Relaxed structures from a DFT study of CH3CHCHC(CH3)O adsorbed on Al/Sc-terminated Al3Sc(111)

They can include metastable forms and reference structures, such as a clean host or a free molecule. Learned potentials proposed many of the starting structures, and made any amorphous part.

A slab (Al48C5H8OSc16), relaxed in rev-vdW-DF2 with the first 32 atoms held:
78
Lattice="11.5808 0 0 -5.7904 10.0292 0 0 0 25" pbc="T T F"
Sc 0 0 6
Al 2.895 0 6
Sc 5.79 0 6
Al 8.686 0 6
Al -1.448 2.507 6
Al 1.448 2.507 6
Al 4.343 2.507 6
Al 7.238 2.507 6
Sc -2.895 5.015 6
Al 0 5.015 6
Sc 2.895 5.015 6
Al 5.79 5.015 6
Al -4.343 7.522 6
Al -1.448 7.522 6
Al 1.448 7.522 6
Al 4.343 7.522 6
Al 1.448 0.836 8.364
Al 4.343 0.836 8.364
Al 7.238 0.836 8.364
Al 10.133 0.836 8.364
Sc 0 3.343 8.364
Al 2.895 3.343 8.364
Sc 5.79 3.343 8.364
Al 8.686 3.343 8.364
Al -1.448 5.85 8.364
Al 1.448 5.85 8.364
Al 4.343 5.85 8.364
Al 7.238 5.85 8.364
Sc -2.895 8.358 8.364
Al 0 8.358 8.364
Sc 2.895 8.358 8.364
Al 5.79 8.358 8.364
Sc 2.906 1.639 10.69
Sc 8.675 1.675 10.717
Sc 5.779 6.682 10.691
Al -1.457 9.194 10.705
Al 1.466 9.188 10.742
Al -0.007 1.685 10.756
Al 5.79 1.726 10.761
Al 1.444 4.149 10.81
Al -1.442 4.164 10.79
Al 4.332 4.169 10.799
Al 7.202 4.174 10.782
Al -2.891 6.705 10.798
Sc 0.01 6.663 10.764
Al 2.9 6.693 10.772
Al -4.322 9.161 10.759
Al 4.288 9.168 10.761
Sc 5.772 0.033 13.019
Sc 5.762 10.016 13.034
Al 1.46 2.378 13.131
Sc 8.668 5.024 13.124
Al -1.477 7.64 13.127
Al 1.478 7.642 13.11
Al -1.435 2.515 13.198
Al 4.353 2.52 13.197
Sc 2.83 5.018 13.239
Al 5.774 5.003 13.234
Al 4.313 7.544 13.206
Al 7.17 7.548 13.175
Al 8.663 0.004 13.261
Al 7.203 2.523 13.262
Al 0.036 4.934 13.322
Al -2.918 9.978 13.255
O -1.375 6.051 14.328
H 3.117 4.182 15.308
C 0.995 4.817 15.277
H 0.728 3.759 15.478
H 2.87 5.984 15.451
C 2.45 4.986 15.711
C -1.051 6.218 15.688
H -2.185 8.007 16.04
C 0.101 5.685 16.111
H -3.028 6.509 16.471
C -2.042 7.002 16.475
H 2.573 4.892 16.803
H 0.367 5.837 17.164
H -1.702 7.11 17.513

A slab (Al48C5H8OSc16), relaxed in rev-vdW-DF2 with the first 32 atoms held:
78
Lattice="11.5808 0 0 -5.7904 10.0292 0 0 0 25" pbc="T T F"
Sc 0 0 6
Al 2.895 0 6
Sc 5.79 0 6
Al 8.686 0 6
Al -1.448 2.507 6
Al 1.448 2.507 6
Al 4.343 2.507 6
Al 7.238 2.507 6
Sc -2.895 5.015 6
Al 0 5.015 6
Sc 2.895 5.015 6
Al 5.79 5.015 6
Al -4.343 7.522 6
Al -1.448 7.522 6
Al 1.448 7.522 6
Al 4.343 7.522 6
Al 1.448 0.836 8.364
Al 4.343 0.836 8.364
Al 7.238 0.836 8.364
Al 10.133 0.836 8.364
Sc 0 3.343 8.364
Al 2.895 3.343 8.364
Sc 5.79 3.343 8.364
Al 8.686 3.343 8.364
Al -1.448 5.85 8.364
Al 1.448 5.85 8.364
Al 4.343 5.85 8.364
Al 7.238 5.85 8.364
Sc -2.895 8.358 8.364
Al 0 8.358 8.364
Sc 2.895 8.358 8.364
Al 5.79 8.358 8.364
Sc 2.878 1.67 10.746
Sc 8.674 1.659 10.704
Al 1.443 4.166 10.713
Al 4.365 4.155 10.741
Sc 0.011 6.691 10.73
Al 2.9 6.718 10.75
Al -4.327 9.197 10.736
Al -1.456 9.208 10.727
Al 4.312 9.171 10.75
Al -0.019 1.724 10.759
Al 5.784 1.722 10.769
Al -1.449 4.187 10.816
Al 7.241 4.166 10.775
Al -2.886 6.733 10.85
Sc 5.801 6.682 10.763
Al 1.475 9.182 10.76
Sc 5.788 0.018 13.04
Sc 11.567 0.002 13.013
Sc 2.882 5.004 13.018
Al 5.705 4.886 13.134
Al 7.198 2.5 13.242
Al 10.133 2.492 13.159
Al 0.06 4.981 13.168
Sc 8.637 5.06 13.247
Al 4.305 7.546 13.212
Al -1.383 7.629 13.152
Al 1.486 7.553 13.215
Al -2.923 9.985 13.238
Al 1.399 2.53 13.255
Al 4.322 2.495 13.27
Al -4.357 7.558 13.261
Al 2.882 10.02 13.267
O -1.187 5.884 14.445
C -3.817 6.731 15.249
C -1.843 5.168 15.444
H -3.114 7.576 15.385
H -0.304 3.653 15.675
C -3.149 5.496 15.696
H 5.728 6.209 15.879
H 6.042 7.955 15.861
C 6.494 6.976 16.078
C -1.024 4.234 16.271
H 7.894 4.847 16.394
H -1.675 3.536 16.816
H -0.449 4.82 17.01
H 6.731 6.946 17.156

A slab (Al48C5H8OSc16), relaxed in rev-vdW-DF2 with the first 32 atoms held:
78
Lattice="11.5808 0 0 -5.7904 10.0292 0 0 0 25" pbc="T T F"
Sc 0 0 6
Al 2.895 0 6
Sc 5.79 0 6
Al 8.686 0 6
Al -1.448 2.507 6
Al 1.448 2.507 6
Al 4.343 2.507 6
Al 7.238 2.507 6
Sc -2.895 5.015 6
Al 0 5.015 6
Sc 2.895 5.015 6
Al 5.79 5.015 6
Al -4.343 7.522 6
Al -1.448 7.522 6
Al 1.448 7.522 6
Al 4.343 7.522 6
Al 1.448 0.836 8.364
Al 4.343 0.836 8.364
Al 7.238 0.836 8.364
Al 10.133 0.836 8.364
Sc 0 3.343 8.364
Al 2.895 3.343 8.364
Sc 5.79 3.343 8.364
Al 8.686 3.343 8.364
Al -1.448 5.85 8.364
Al 1.448 5.85 8.364
Al 4.343 5.85 8.364
Al 7.238 5.85 8.364
Sc -2.895 8.358 8.364
Al 0 8.358 8.364
Sc 2.895 8.358 8.364
Al 5.79 8.358 8.364
Al 0.003 1.7 10.748
Sc 2.892 1.679 10.723
Al 5.778 1.677 10.736
Sc 8.681 1.668 10.731
Al 4.323 4.17 10.72
Sc 0.003 6.694 10.71
Al -4.329 9.198 10.735
Al -1.468 4.19 10.769
Al 1.388 4.158 10.754
Al -2.896 6.673 10.782
Al 2.896 6.722 10.759
Sc 5.787 6.68 10.757
Al -1.502 9.161 10.773
Al 1.471 9.182 10.762
Al 4.306 9.174 10.777
Al 7.18 4.146 10.883
Sc 0.009 0.007 13.049
Sc 2.859 5.013 13.022
Sc -0.011 10.012 13.03
Al -1.319 2.5 13.085
Al -4.272 7.675 13.078
Al 4.378 2.537 13.157
Al 0.021 4.979 13.159
Al -1.455 7.545 13.214
Al 2.904 0.018 13.273
Al 7.251 2.401 13.267
Al 1.445 2.51 13.266
Al 5.632 5.048 13.279
Sc 8.63 4.97 13.281
Al 1.443 7.535 13.271
Al 4.302 7.531 13.267
Al 2.871 9.998 13.27
O 6.89 5.057 14.638
C 7.432 3.79 15.062
C 8.773 4.015 15.637
H 5.536 2.854 15.659
H -2.867 6.129 15.717
H 9.327 3.109 15.912
C -2.248 5.237 15.867
C 6.53 3.075 16.071
H -0.341 6.248 16.088
H 6.988 2.128 16.392
H -0.313 4.517 16.514
C -0.924 5.431 16.543
H 6.412 3.731 16.952
H -1.081 5.703 17.602

A slab (Al48C5H8OSc16), relaxed in rev-vdW-DF2 with the first 32 atoms held:
78
Lattice="11.5808 0 0 -5.7904 10.0292 0 0 0 25" pbc="T T F"
Sc 0 0 6
Al 2.895 0 6
Sc 5.79 0 6
Al 8.686 0 6
Al -1.448 2.507 6
Al 1.448 2.507 6
Al 4.343 2.507 6
Al 7.238 2.507 6
Sc -2.895 5.015 6
Al 0 5.015 6
Sc 2.895 5.015 6
Al 5.79 5.015 6
Al -4.343 7.522 6
Al -1.448 7.522 6
Al 1.448 7.522 6
Al 4.343 7.522 6
Al 1.448 0.836 8.364
Al 4.343 0.836 8.364
Al 7.238 0.836 8.364
Al 10.133 0.836 8.364
Sc 0 3.343 8.364
Al 2.895 3.343 8.364
Sc 5.79 3.343 8.364
Al 8.686 3.343 8.364
Al -1.448 5.85 8.364
Al 1.448 5.85 8.364
Al 4.343 5.85 8.364
Al 7.238 5.85 8.364
Sc -2.895 8.358 8.364
Al 0 8.358 8.364
Sc 2.895 8.358 8.364
Al 5.79 8.358 8.364
Sc 2.927 1.678 10.687
Al 1.47 4.162 10.715
Al 4.393 4.169 10.744
Al 7.214 4.176 10.745
Al -2.923 6.737 10.747
Sc -0.029 6.673 10.741
Sc 5.779 6.69 10.718
Al 1.457 9.176 10.737
Al 0.028 1.706 10.82
Al 5.805 1.715 10.765
Sc 8.715 1.694 10.812
Al -1.417 4.176 10.755
Al 2.879 6.735 10.777
Al -4.337 9.199 10.798
Al -1.483 9.182 10.758
Al 4.344 9.19 10.77
Sc 5.775 0.003 13.04
Sc 2.939 5.011 13.033
Al 1.554 2.532 13.149
Sc -2.889 5.026 13.051
Al 0.152 5.002 13.114
Al -1.512 7.622 13.149
Al 2.803 9.855 13.103
Al 2.894 0.002 13.203
Sc 11.558 0.032 13.242
Al 4.375 2.527 13.244
Al 7.172 2.535 13.211
Al 4.341 7.497 13.238
Al 10.092 2.405 13.321
Al 5.797 5.006 13.26
Al -4.337 7.535 13.254
Al 1.428 7.49 13.308
O -1.236 4.192 14.263
C 10.328 1.536 15.272
H 0.725 0.56 15.449
H 9.283 1.2 15.448
H 5.109 9.43 15.35
C 11.238 0.395 15.727
C -1.041 4.015 15.652
H -0.029 5.868 16.024
C -1.009 2.758 16.107
H -1.776 5.915 16.334
C -0.877 5.28 16.418
H 11.246 0.275 16.823
H -0.836 2.619 17.181
H -0.696 5.061 17.478

A slab (Al48C5H8OSc16), relaxed in rev-vdW-DF2 with the first 32 atoms held:
78
Lattice="11.5808 0 0 -5.7904 10.0292 0 0 0 25" pbc="T T F"
Sc 0 0 6
Al 2.895 0 6
Sc 5.79 0 6
Al 8.686 0 6
Al -1.448 2.507 6
Al 1.448 2.507 6
Al 4.343 2.507 6
Al 7.238 2.507 6
Sc -2.895 5.015 6
Al 0 5.015 6
Sc 2.895 5.015 6
Al 5.79 5.015 6
Al -4.343 7.522 6
Al -1.448 7.522 6
Al 1.448 7.522 6
Al 4.343 7.522 6
Al 1.448 0.836 8.364
Al 4.343 0.836 8.364
Al 7.238 0.836 8.364
Al 10.133 0.836 8.364
Sc 0 3.343 8.364
Al 2.895 3.343 8.364
Sc 5.79 3.343 8.364
Al 8.686 3.343 8.364
Al -1.448 5.85 8.364
Al 1.448 5.85 8.364
Al 4.343 5.85 8.364
Al 7.238 5.85 8.364
Sc -2.895 8.358 8.364
Al 0 8.358 8.364
Sc 2.895 8.358 8.364
Al 5.79 8.358 8.364
Sc 8.7 1.674 10.701
Al 7.24 4.18 10.749
Sc 0.002 6.684 10.7
Sc 5.797 6.701 10.691
Al -4.355 9.19 10.697
Al -0.001 1.71 10.756
Sc 2.917 1.698 10.796
Al 5.803 1.709 10.816
Al -1.397 4.159 10.756
Al 1.439 4.182 10.78
Al 4.358 4.198 10.799
Al 2.898 6.698 10.801
Al -2.888 6.751 10.775
Al -1.44 9.2 10.759
Al 1.459 9.187 10.787
Al 4.296 9.174 10.761
Sc -2.858 5.024 13.035
Al -3.018 9.853 13.008
Sc 5.761 10.002 13.03
Al 7.308 2.561 13.147
Al 5.878 5.037 13.113
Sc 5.752 0.026 13.188
Al 1.349 2.477 13.152
Al -0.013 4.983 13.199
Sc 2.915 4.986 13.248
Al -1.436 7.49 13.226
Al 4.326 7.549 13.188
Al 1.448 7.555 13.224
Al 2.882 10.002 13.235
Al -1.433 2.514 13.259
Al 7.23 7.499 13.294
Al 4.385 2.631 13.383
O 4.694 1.137 14.629
C 3.795 3.584 15.318
H 3.504 5.769 15.317
H 1.97 4.807 15.441
H 4.87 3.735 15.54
C 3.871 1.167 15.734
C 3.047 4.835 15.728
H -2.449 9.111 15.82
C 3.328 2.365 16.032
C -2.077 9.917 16.477
H 3.053 4.996 16.819
H 2.611 2.445 16.853
H -1.103 9.582 16.873
H 3.016 0.014 17.315
